Relaxed point defects in InGaAl2O6 (C2/c)

Each is one defect in a periodic cell, named by the atoms that it adds and removes. Nearby atoms may have rearranged, and its site needn't be the most stable one. Unless it was free, the lattice is the bulk crystal's, which may come from another functional.

One O vacancy (Al16Ga8In8O47, charge +2), loosely relaxed in r2SCAN:
79
Lattice="-6.8473 -5.0681 5.2006 6.8473 -5.0681 -5.2006 3.8998 0 10.3929" pbc="T T T"
O 4.935 -5.829 -3.202
In 5.116 -6.144 -1.077
O 3.655 -4.443 -0.857
O 3.803 -7.747 -0.241
O 7.032 -5.328 -0.243
O 1.072 -4.679 -0.114
O 0.483 -7.603 0.277
In -0.972 -9.07 1.023
Al 0.836 -6.015 0.969
O 0.612 -0.522 1.046
O 4.986 -5.741 1.117
In 3.645 -4.06 1.291
Ga 3.879 -7.196 1.488
Ga -0.517 -1.971 1.462
Al -1.921 -5.784 1.644
Al 6.768 -5.714 1.555
O 2.417 -6.018 1.815
O 8.536 -5.481 2.077
O 2.303 -2.446 2.055
O -1.939 -7.532 2.28
O -0.19 -5.576 2.289
O -2.29 -4.38 2.697
O 2.099 -9.457 2.755
O 6.535 -4.528 2.91
O -0.317 -2.591 3.187
O 4.051 -7.644 3.257
Al -0.546 -4.358 3.521
Al 8.326 -4.363 3.485
O 3.757 -4.229 3.467
Ga 2.243 -3.024 3.778
Ga -2.751 -7.687 3.931
In 2.572 -6.137 3.96
Al -3.195 -4.319 4.229
Al 5.404 -4.14 4.171
O 1.135 -4.454 4.316
Al 1.455 -9.365 4.367
O 5.76 -2.519 4.777
O 1.343 -7.685 4.89
O -3.938 -5.838 4.995
O -1.468 -4.829 4.964
O 7.896 -4.481 5.237
O 5.405 -5.368 5.391
O 2.504 -2.467 5.511
O -1.897 -7.602 5.605
O 2.754 -5.71 6.09
Al -1.466 -6.007 6.234
Al 7.148 -5.803 6.182
Al 2.966 -0.945 6.249
In 1.327 -3.999 6.471
Ga 1.572 -7.091 6.608
Ga 5.866 -2.106 6.553
Al 4.459 -5.797 6.821
Al -4.45 -5.743 6.792
O 0.125 -5.893 7.014
O 4.277 -7.594 7.127
O -0.104 -2.444 7.201
O -2.664 -5.513 7.4
O 6.194 -5.827 7.68
O 4.132 -4.45 7.957
O 1.656 -7.66 8.33
O 6.174 -2.713 8.302
O 1.524 -4.083 8.581
Al -2.846 -4.364 8.738
Al 5.853 -4.49 8.77
Ga 4.384 -8.122 8.896
Ga 0.021 -2.976 8.963
O 3.265 -9.587 9.219
In 0.502 -6.053 9.276
In 4.771 -1.029 9.273
O -1.141 -4.406 9.488
Al 3.193 -4.228 9.463
O 3.362 -2.55 10.104
O -3.769 -4.806 10.205
O 2.486 -5.612 10.343
O 0.267 -2.397 10.694
O 0.215 -5.783 11.45
In -0.92 -3.919 11.673
O -2.371 -6.071 12.305
O -0.936 -4.107 13.772

One O vacancy (Al16Ga8In8O47), loosely relaxed in r2SCAN:
79
Lattice="-6.8473 -5.0681 5.2006 6.8473 -5.0681 -5.2006 3.8998 0 10.3929" pbc="T T T"
O 4.877 -5.864 -3.477
O 6.352 -4.346 -1.734
In 5.023 -6.144 -1.298
O 3.671 -4.329 -0.897
O 3.69 -7.653 -0.426
O 1.094 -4.405 -0.129
O 7.705 -5.643 0.135
Al 0.736 -5.819 0.852
O 5.136 -5.796 0.89
O 0.724 -0.747 0.906
In -0.737 -9.169 1.265
Ga 3.842 -7.1 1.309
In 3.762 -4.021 1.276
Ga -0.599 -2.048 1.294
Al -1.948 -5.859 1.63
O 2.417 -5.897 1.652
Al 6.854 -5.834 1.667
O -1.966 -7.598 2.141
O 2.419 -2.513 2.159
O -0.114 -5.674 2.4
O 8.668 -5.621 2.457
O -2.289 -4.53 2.737
O 6.491 -4.499 2.756
O -0.456 -2.59 3.034
O 3.959 -7.618 3.058
O 3.889 -4.358 3.46
Al -0.486 -4.334 3.515
Al 8.32 -4.272 3.548
Ga -1.823 -8.133 3.899
In 2.547 -6.145 3.883
Ga 2.56 -3.072 3.896
Al 1.22 -9.362 4.247
O 1.223 -4.358 4.29
Al -3.17 -4.317 4.251
Al 5.609 -4.301 4.258
O 1.177 -7.628 4.757
O 5.575 -2.57 4.763
O -1.347 -4.529 5.041
O 7.459 -4.498 5.075
O -3.526 -5.659 5.345
O 5.263 -5.645 5.345
O -1.687 -7.594 5.642
O 2.689 -2.515 5.634
Al -1.721 -5.858 6.138
Al 7.062 -5.857 6.138
O 2.68 -5.814 6.082
Al 2.678 -0.774 6.136
Ga 1.337 -7.078 6.502
In 1.325 -4.02 6.491
Ga 5.74 -1.999 6.497
Al 4.393 -5.858 6.874
Al -4.402 -5.84 6.861
O -0.011 -5.803 6.907
O 4.37 -7.569 7.424
O -0.034 -2.506 7.362
O -2.587 -5.645 7.662
O 6.215 -5.616 7.657
O -4.749 -4.464 7.923
O 4.046 -4.474 7.928
O 1.446 -7.612 8.245
O 5.89 -2.521 8.243
Al -2.937 -4.291 8.745
O 1.45 -4.327 8.684
Al 5.851 -4.259 8.723
In 0.081 -6.122 9.091
Ga 0.099 -3.066 9.107
In 4.514 -0.979 9.096
Ga 4.609 -7.926 9.296
Al 3.161 -4.264 9.43
O 3.191 -9.338 9.532
O -1.24 -4.336 9.525
O 3.127 -2.529 9.931
O -3.826 -4.494 10.248
O 2.848 -5.656 10.505
O 0.241 -2.524 10.848
O 0.244 -5.812 11.27
In -1.166 -3.978 11.747
O -2.455 -5.8 12.099
O -0.992 -4.291 13.929

One O vacancy (Al16Ga8In8O47, charge +1, atomic moments summing to 0.7 μB), loosely relaxed in r2SCAN:
79
Lattice="-6.8473 -5.0681 5.2006 6.8473 -5.0681 -5.2006 3.8998 0 10.3929" pbc="T T T"
O 4.991 -5.671 -3.39
In 5.134 -6.158 -1.153
O 3.72 -4.404 -0.858
O 3.702 -7.653 -0.385
O 7.093 -5.494 -0.191
O 1.104 -4.439 -0.133
O 0.746 -7.529 0.313
O 0.72 -0.905 0.787
Al 0.707 -5.821 0.909
O 4.993 -5.842 1.1
Ga -0.738 -2.025 1.219
In -0.414 -9.095 1.309
In 3.73 -4.023 1.328
Ga 3.669 -7.114 1.36
Al 6.773 -5.747 1.587
Al -1.895 -5.904 1.683
O 2.362 -5.812 1.748
O 8.599 -5.392 2.117
O -1.886 -7.662 2.156
O 2.475 -2.431 2.237
O -0.162 -5.654 2.455
O 1.436 -9.514 2.553
O -2.401 -4.537 2.722
O 6.495 -4.421 2.734
O -0.543 -2.616 2.953
O 3.737 -7.686 3.115
Al -0.509 -4.305 3.526
O 3.877 -4.341 3.544
Al 8.306 -4.264 3.487
Ga -1.748 -8.211 3.938
In 2.493 -6.091 3.917
Ga 2.565 -3.047 3.934
Al 1.282 -9.363 4.276
Al -3.178 -4.307 4.303
O 1.184 -4.303 4.325
Al 5.62 -4.297 4.25
O 5.584 -2.54 4.742
O 1.176 -7.675 4.802
O -1.372 -4.56 5.037
O 7.461 -4.473 5.029
O 5.324 -5.668 5.33
O -3.591 -5.653 5.362
O -1.766 -7.585 5.695
O 2.587 -2.463 5.665
O 2.65 -5.817 6.088
Al -1.809 -5.848 6.168
Al 7.157 -5.769 6.18
Al 2.943 -0.823 6.186
Ga 1.283 -7.068 6.525
In 1.25 -4.014 6.491
Ga 5.839 -2.077 6.494
Al 4.42 -5.895 6.821
Al -4.513 -5.786 6.875
O -0.09 -5.827 6.981
O 4.437 -7.661 7.231
O 0.049 -2.407 7.419
O -2.743 -5.385 7.624
O 6.242 -5.711 7.67
O 4.091 -4.547 7.918
O 5.962 -2.621 8.224
O 1.57 -7.581 8.26
O 1.483 -4.347 8.646
Al 5.902 -4.354 8.74
Al -2.687 -4.22 8.887
Ga 4.434 -8.153 8.996
Ga 0.296 -2.969 9.149
In 4.649 -1.112 9.116
In 0.236 -6.131 9.15
O 3.173 -9.476 9.443
Al 3.207 -4.289 9.411
O -1.093 -4.23 9.64
O 3.069 -2.541 9.829
O -3.908 -4.76 10.039
O 2.823 -5.594 10.538
O 0.502 -2.448 10.901
O 0.319 -5.885 11.282
In -0.733 -3.982 11.847
O -2.316 -5.825 12.125
O -0.981 -4.316 13.935

One interstitial Cu atom (Al4CuGa2In2O12, net moment 0.9 μB), relaxed in r2SCAN with the lattice free:
21
Lattice="2.4504 -0.1112 -5.0693 -7.1067 5.2827 5.0604 0.0042 10.3462 0.2221" pbc="T T T"
Ga 0.677 7.654 -3.553
Al 0.448 4.58 -3.425
O 0.151 9.387 -3.043
O 0.226 3.035 -2.596
O -0.124 6.107 -2.591
Al -2.304 11.3 -1.396
Al -0.897 6.086 -0.959
O -0.63 11.124 -0.807
O -0.836 7.657 -0.113
O -3.346 11.054 0.014
O -0.951 4.707 0.155
O -3.596 7.985 0.491
O -3.631 4.529 0.777
Al -3.934 9.69 1.045
In -5.183 5.883 1.302
Cu -2.843 12.369 1.317
O -4.923 10.148 2.473
O -5.228 13.008 3.065
O -5.066 6.073 3.519
Ga -6.369 7.369 3.908
In -6.45 14.479 4.115

One O vacancy (Al16Ga8In8O47, charge +2), loosely relaxed in HSE06:
79
Lattice="-6.8473 -5.0681 5.2006 6.8473 -5.0681 -5.2006 3.8998 0 10.3929" pbc="T T T"
O 4.918 -5.799 -3.195
Ga 4.154 -2.741 -1.348
In 5.126 -6.164 -1.073
O 3.658 -4.495 -0.827
O 3.8 -7.723 -0.237
O 7.02 -5.336 -0.229
O 1.027 -4.72 -0.145
O 0.489 -7.594 0.261
In -0.962 -9.078 0.993
Al 0.857 -6.023 0.978
O 4.987 -5.746 1.134
O 0.572 -0.532 1.068
In 3.699 -4.035 1.302
Ga 3.867 -7.176 1.486
Ga -0.578 -1.962 1.453
Al -1.932 -5.788 1.629
Al 6.768 -5.721 1.563
O 2.423 -5.992 1.826
O 8.533 -5.47 2.078
O 2.338 -2.448 2.076
O -1.904 -7.555 2.227
O -0.205 -5.573 2.263
O -2.311 -4.405 2.698
O 2.08 -9.494 2.797
O 6.532 -4.521 2.901
O 4.004 -7.658 3.242
O -0.391 -2.594 3.162
Al -0.557 -4.354 3.499
Al 8.329 -4.344 3.472
O 3.785 -4.228 3.474
Ga 2.298 -3.049 3.784
In 2.568 -6.151 3.962
Al -3.206 -4.303 4.241
Al 5.434 -4.141 4.188
O 1.139 -4.447 4.288
Al 1.471 -9.394 4.409
O 5.782 -2.531 4.823
O 1.359 -7.704 4.906
O -1.473 -4.789 4.957
O -4.001 -5.727 5.06
O 7.904 -4.49 5.212
O 5.416 -5.388 5.385
O -1.938 -7.568 5.535
O 2.482 -2.476 5.503
O 2.742 -5.711 6.075
Al -1.499 -5.982 6.205
Al 7.151 -5.782 6.174
Al 2.971 -0.976 6.283
In 1.3 -3.999 6.446
Ga 1.538 -7.066 6.601
Ga 5.863 -2.106 6.593
Al 4.456 -5.791 6.813
Al -4.469 -5.735 6.821
O 0.103 -5.876 6.986
O 4.314 -7.576 7.126
O -0.091 -2.439 7.212
O 4.43 -1.138 7.204
O -2.656 -5.504 7.415
O 6.202 -5.82 7.669
O 4.143 -4.434 7.935
O 1.605 -7.646 8.304
O 6.236 -2.736 8.327
O 1.533 -4.086 8.544
Al 5.851 -4.508 8.773
Al -2.834 -4.367 8.759
Ga 4.415 -8.112 8.885
Ga 0.069 -2.976 8.957
O 3.276 -9.549 9.212
In 0.49 -6.049 9.289
In 4.776 -1.02 9.316
Al 3.198 -4.236 9.448
O -1.115 -4.368 9.504
O 3.373 -2.561 10.115
O -3.737 -4.837 10.233
O 2.418 -5.601 10.317
O 0.323 -2.376 10.675
O 0.178 -5.778 11.468
In -0.837 -3.853 11.676
O -0.927 -4.086 13.742

One O vacancy (Al16Ga8In8O47), loosely relaxed in HSE06:
79
Lattice="-6.8473 -5.0681 5.2006 6.8473 -5.0681 -5.2006 3.8998 0 10.3929" pbc="T T T"
O 4.898 -5.795 -3.463
In 4.987 -6.145 -1.275
O 3.681 -4.351 -0.875
O 3.648 -7.643 -0.423
O 1.087 -4.49 -0.144
O 7.602 -5.581 0.066
O 0.755 -7.562 0.41
Al 0.719 -5.835 0.936
O 5.104 -5.82 0.915
O 0.711 -0.75 0.872
In -0.587 -9.06 1.329
Ga 3.751 -7.062 1.302
In 3.778 -3.99 1.272
Ga -0.634 -2.003 1.301
Al 6.83 -5.819 1.635
Al -1.94 -5.871 1.684
O 2.426 -5.797 1.727
O -1.976 -7.597 2.179
O 2.414 -2.496 2.166
O 8.648 -5.592 2.397
O -0.136 -5.638 2.462
O 1.965 -9.554 2.715
O -2.322 -4.503 2.741
O 6.491 -4.485 2.737
O 3.878 -7.639 3.033
O -0.493 -2.565 3.033
Al -0.512 -4.298 3.54
O 3.898 -4.312 3.479
Al 8.302 -4.283 3.533
Ga -1.563 -8.348 3.876
In 2.562 -6.092 3.902
Ga 2.545 -3.062 3.887
Al 5.616 -4.285 4.249
Al 1.349 -9.335 4.314
Al -3.179 -4.308 4.266
O 1.207 -4.323 4.323
O 1.201 -7.627 4.77
O 5.613 -2.55 4.766
O 7.433 -4.5 5.046
O -1.372 -4.519 5.058
O -3.562 -5.641 5.348
O 5.256 -5.634 5.328
O -1.698 -7.607 5.611
O 2.654 -2.49 5.617
Al -1.753 -5.88 6.118
O 2.671 -5.806 6.078
Al 7.082 -5.828 6.14
Al 2.737 -0.791 6.156
Ga 1.314 -7.047 6.504
In 1.321 -4.018 6.499
Ga 5.763 -2.005 6.503
Al -4.435 -5.833 6.86
O -0.035 -5.808 6.928
Al 4.4 -5.846 6.851
O 4.395 -7.588 7.344
O 0.003 -2.486 7.371
O -2.629 -5.607 7.641
O 6.208 -5.635 7.649
O 4.031 -4.508 7.931
O 1.481 -7.616 8.23
O 5.848 -2.565 8.228
Al -2.877 -4.281 8.745
O 1.462 -4.331 8.677
Al 5.88 -4.29 8.744
Ga 4.497 -8.14 9.083
In 0.146 -6.117 9.114
Ga 0.144 -3.054 9.1
In 4.529 -1.058 9.102
O 3.166 -9.405 9.512
O -1.207 -4.315 9.519
Al 3.185 -4.292 9.453
O 3.143 -2.555 9.955
O -3.8 -4.541 10.225
O 2.81 -5.627 10.546
O 0.268 -2.494 10.83
O 0.243 -5.804 11.283
In -1.043 -4.008 11.717
O -2.431 -5.802 12.108
O -0.993 -4.33 13.882

One O vacancy (Al16Ga8In8O47, charge +1, atomic moments summing to 0.7 μB), loosely relaxed in HSE06:
79
Lattice="-6.8473 -5.0681 5.2006 6.8473 -5.0681 -5.2006 3.8998 0 10.3929" pbc="T T T"
O 4.873 -6.037 -3.186
In 5.133 -6.096 -1.097
O 3.62 -4.368 -0.821
O 3.84 -7.736 -0.261
O 7.04 -5.333 -0.227
O 1.009 -4.658 -0.122
O 0.569 -7.549 0.24
Al 0.86 -5.989 0.968
O 0.68 -0.666 0.978
O 5.006 -5.751 1.104
In -0.936 -9.035 1.163
In 3.755 -4.04 1.33
Ga -0.527 -2.02 1.447
Ga 3.859 -7.168 1.451
Al -1.956 -5.721 1.644
Al 6.786 -5.73 1.566
O 2.438 -5.967 1.813
O 2.417 -2.478 2.048
O 8.544 -5.48 2.1
O -2.137 -7.367 2.347
O -0.199 -5.567 2.26
O -2.242 -4.288 2.676
O 6.534 -4.567 2.931
O 4.008 -7.662 3.205
O -0.166 -2.605 3.175
Al -0.515 -4.35 3.5
Al 8.346 -4.372 3.532
O 3.782 -4.228 3.508
Ga 2.207 -3.041 3.755
Ga -2.831 -7.565 4.011
In 2.61 -6.135 3.962
Al -3.17 -4.303 4.191
Al 5.437 -4.156 4.215
Al 1.434 -9.373 4.323
O 1.159 -4.498 4.317
O 5.824 -2.545 4.839
O 1.372 -7.697 4.872
O -3.859 -5.872 4.941
O -1.441 -4.808 4.938
O 7.917 -4.547 5.265
O 5.39 -5.403 5.402
O 2.458 -2.456 5.478
O -1.845 -7.596 5.624
O 2.752 -5.739 6.089
Al -1.443 -5.986 6.204
Al 7.159 -5.85 6.202
Al 2.942 -0.941 6.23
In 1.342 -4.01 6.462
Ga 1.556 -7.104 6.591
Ga 5.905 -2.061 6.595
Al -4.417 -5.798 6.742
Al 4.456 -5.809 6.838
O 0.139 -5.881 6.994
O 4.285 -7.601 7.15
O -0.09 -2.452 7.203
O -2.644 -5.496 7.357
O 6.179 -5.792 7.69
O -4.738 -4.47 7.931
O 4.092 -4.474 7.955
O 1.593 -7.68 8.3
O 6.06 -2.689 8.342
O 1.501 -4.106 8.561
Al -2.868 -4.378 8.703
Al 5.824 -4.468 8.786
Ga 4.425 -8.138 8.922
Ga 0.016 -3.004 8.951
O 3.279 -9.561 9.238
In 0.492 -6.064 9.281
In 4.704 -1.051 9.255
O -1.167 -4.414 9.445
Al 3.165 -4.252 9.461
O 3.284 -2.575 10.088
O -3.779 -4.805 10.186
O 2.418 -5.626 10.327
O 0.193 -2.424 10.67
O 0.165 -5.693 11.438
In -0.994 -3.912 11.652
O -2.392 -6.06 12.275
O -0.921 -4.134 13.764

One interstitial F atom (Al16FGa8In8O48, charge -1), relaxed in r2SCAN:
81
Lattice="-6.8473 -5.0681 5.2006 6.8473 -5.0681 -5.2006 3.8998 0 10.3929" pbc="T T T"
O 4.745 -6.599 -3.068
O 3.85 -4.595 -1.199
In 5.238 -6.246 -1.004
O 3.972 -7.796 -0.095
O 7.056 -5.339 -0.132
O 1.713 -4.854 0.103
O 0.449 -7.491 0.221
In -0.904 -8.996 1.006
In 3.508 -3.96 0.978
Al 1.036 -6.097 1.128
O 4.91 -5.619 1.164
O 0.434 -0.515 1.177
Al 6.77 -5.687 1.612
Ga -0.384 -2.124 1.604
Ga 4.062 -7.229 1.653
Al -1.998 -5.63 1.661
O 2.048 -2.372 1.731
O -2.344 -7.418 1.847
O 8.568 -5.524 2.07
O 2.42 -6.439 2.161
O -0.189 -5.552 2.238
O 2.132 -9.539 2.968
O 4.032 -3.654 2.99
O -0.51 -8.753 3.082
O 6.6 -4.712 3.122
O -2.166 -4.597 3.124
O 4.319 -7.827 3.383
O -0.177 -2.668 3.371
Ga 2.441 -2.816 3.522
Ga -2.161 -8.044 3.586
Al 8.404 -4.545 3.579
Al -0.353 -4.44 3.639
Al 0.881 -9.101 4.096
O 1.532 -4.333 4.139
Al -3.495 -4.034 4.1
Al 5.33 -4.035 4.104
In 2.777 -6.187 4.225
O 3.087 -1.391 4.428
O 1.414 -7.686 5.027
O -4.296 -5.301 5.002
O 4.522 -5.255 5.081
O 6.014 -2.72 5.073
O -2.074 -7.469 5.324
O -0.688 -4.888 5.322
O 8.125 -4.908 5.319
Al 3.044 -0.956 6.186
Al -1.443 -6.14 6.303
Al 7.317 -6.146 6.275
O 2.396 -5.594 6.402
In 0.976 -4.051 6.361
F 2.635 -2.743 6.421
Ga 1.662 -7.263 6.834
Al -4.555 -5.611 6.751
Al 4.233 -5.57 6.823
Ga 6.117 -2.055 6.789
O -0.316 -2.415 7.035
O 3.957 -7.315 7.155
O -2.77 -5.503 7.223
O 4.517 -1.128 7.209
O -0.07 -6.56 7.305
O 6.045 -5.472 7.274
O 4.087 -4.518 8.273
O 1.201 -3.999 8.501
O 6.165 -2.702 8.55
O 1.75 -7.815 8.616
Ga 4.249 -7.983 8.834
Al 5.895 -4.483 8.765
Ga -0.534 -3.062 8.807
Al -3.036 -4.799 8.932
O 3.41 -9.616 9.199
O -1.204 -4.773 9.303
Al 2.766 -4.081 9.33
In 4.707 -1.18 9.341
In 0.42 -6.156 9.371
O 3.377 -2.671 10.216
O 2.338 -5.422 10.353
O -0.222 -2.406 10.527
O -3.324 -4.385 10.716
In -1.439 -3.954 11.487
O 0.106 -5.49 11.566
O -0.892 -3.465 13.475

One interstitial F atom (Al16FGa8In8O48, charge +1), loosely relaxed in r2SCAN:
81
Lattice="-6.8473 -5.0681 5.2006 6.8473 -5.0681 -5.2006 3.8998 0 10.3929" pbc="T T T"
O 4.873 -5.771 -3.516
O 6.324 -4.469 -1.56
In 4.713 -6.158 -1.368
O 3.617 -4.245 -0.885
O 3.563 -7.756 -0.485
F 1.102 -6.915 -0.162
O 1.086 -4.179 -0.094
O 7.78 -5.514 0.454
O 0.701 -0.848 0.814
O 4.919 -5.911 0.851
Al 0.688 -5.536 0.939
Ga 3.418 -7.223 1.255
In 3.665 -4.027 1.275
Ga -0.68 -2.035 1.259
In -0.608 -9.138 1.465
O 1.524 -8.48 1.646
Al 6.537 -5.956 1.577
Al -1.97 -5.856 1.63
O 2.321 -5.749 1.738
O -1.801 -7.52 2.311
O 2.487 -2.462 2.294
O -0.242 -5.376 2.424
O -2.813 -4.513 2.471
O 1.921 -9.531 2.628
O 6.628 -4.779 2.837
O 3.88 -7.628 3.012
O -0.628 -2.542 3.029
O 3.954 -4.415 3.44
Al 8.331 -4.253 3.631
Al -0.282 -4.154 3.641
In 2.616 -6.116 3.915
Ga -1.766 -8.145 4.019
Ga 2.844 -2.995 4.017
Al -3.271 -4.416 4.183
Al 5.648 -4.335 4.232
Al 1.183 -9.399 4.347
O 1.344 -4.219 4.369
O 5.403 -2.561 4.541
O 1.181 -7.63 4.678
O -1.451 -4.612 4.827
O 7.362 -4.357 5.128
O -3.52 -5.823 5.249
O 5.261 -5.612 5.383
O -1.63 -7.646 5.779
O 2.794 -2.461 5.769
O 2.676 -5.855 6.081
Al -1.744 -5.85 6.067
Al 7.051 -5.78 6.149
Al 2.76 -0.687 6.218
Ga 5.701 -2.062 6.309
Ga 1.24 -7.07 6.409
In 1.467 -4.006 6.542
Al -4.434 -5.908 6.746
O -0.033 -5.73 6.817
Al 4.382 -5.921 6.853
O 4.443 -7.662 7.222
O 0.083 -2.508 7.357
O -2.652 -5.453 7.531
O 6.272 -5.671 7.735
O 4.038 -4.621 7.984
O 2.427 -0.438 7.968
O 1.363 -7.671 8.113
O 5.737 -2.581 8.061
O 1.472 -4.374 8.669
Al 5.811 -4.242 8.714
Al -2.743 -4.234 8.772
In 4.331 -1.097 8.94
Ga 4.424 -8.134 8.959
In 0.084 -6.147 8.981
Ga 0.219 -3.024 9.11
Al 3.137 -4.27 9.441
O -1.123 -4.306 9.518
O 3.034 -8.881 9.828
O 2.966 -2.547 9.905
O -3.88 -4.646 10.022
O 2.892 -5.619 10.544
O 0.296 -2.438 10.822
O 0.357 -6.109 11.063
In -0.798 -4.088 11.787
O -2.27 -5.686 11.868
O -1.194 -4.43 14.048

One interstitial F atom (Al16FGa8In8O48, atomic moments summing to 0.9 μB), loosely relaxed in r2SCAN:
81
Lattice="-6.8473 -5.0681 5.2006 6.8473 -5.0681 -5.2006 3.8998 0 10.3929" pbc="T T T"
O 4.908 -5.77 -3.515
O 6.316 -4.335 -1.725
In 4.914 -6.116 -1.332
O 3.641 -4.304 -0.89
O 3.615 -7.657 -0.443
O 1.102 -4.508 -0.152
O 7.674 -5.611 0.253
O 0.703 -7.588 0.423
Al 0.699 -5.845 0.927
O 5.067 -5.817 0.877
O 0.752 -0.695 0.894
In -0.728 -9.056 1.226
Ga 3.739 -7.093 1.292
In 3.758 -4.029 1.299
Ga -0.588 -1.976 1.316
Al 6.737 -5.94 1.698
Al -1.977 -5.826 1.655
O 2.401 -5.825 1.717
O -2 -7.556 2.167
O 2.455 -2.507 2.194
O -0.169 -5.632 2.451
O 6.502 -4.482 2.685
O -2.343 -4.432 2.686
O 3.829 -7.658 3.031
O -0.485 -2.517 3.06
Al 8.32 -4.325 3.416
Al -0.48 -4.261 3.511
O 3.917 -4.344 3.479
Ga -1.853 -8.12 3.9
In 2.512 -6.124 3.913
Ga 2.623 -3.046 3.949
Al -3.172 -4.322 4.244
Al 5.655 -4.247 4.222
Al 1.116 -9.388 4.299
O 1.228 -4.317 4.279
O 5.518 -2.512 4.716
O 1.246 -7.674 4.791
O -1.368 -4.533 4.996
O 7.467 -4.431 5
O -3.534 -5.707 5.283
O 5.303 -5.605 5.309
O -1.689 -7.608 5.646
O 2.649 -2.521 5.701
Al -1.655 -5.873 6.096
O 2.71 -5.842 6.089
Al 7.106 -5.772 6.083
Al 2.542 -0.77 6.268
In 1.286 -4.056 6.466
Ga 5.623 -1.963 6.454
Ga 1.436 -7.177 6.591
Al -4.365 -5.885 6.821
Al 4.435 -5.82 6.825
F 2.311 -9.069 6.887
O 0.03 -5.847 6.876
O 4.496 -7.541 7.338
O -0.263 -2.646 7.269
O 6.271 -5.587 7.62
O -2.573 -5.54 7.556
O 4.07 -4.501 7.933
O 1.622 -1.003 7.898
O -4.874 -4.616 7.976
O 5.836 -2.53 8.19
O 1.434 -7.52 8.424
O 1.501 -4.263 8.644
Al -2.719 -4.265 8.72
Al 5.845 -4.266 8.707
Ga 0.268 -2.903 9.032
Ga 4.501 -8.139 9.062
In 0.146 -6.063 9.119
In 4.51 -1.049 9.085
O 3.174 -9.432 9.436
Al 3.19 -4.278 9.441
O -1.13 -4.246 9.537
O -3.817 -4.845 9.938
O 3.205 -2.561 9.988
O 2.794 -5.604 10.535
O 0.346 -2.437 10.802
O 0.196 -5.802 11.304
In -0.936 -3.947 11.729
O -2.537 -5.737 12.09
O -0.989 -4.343 13.887
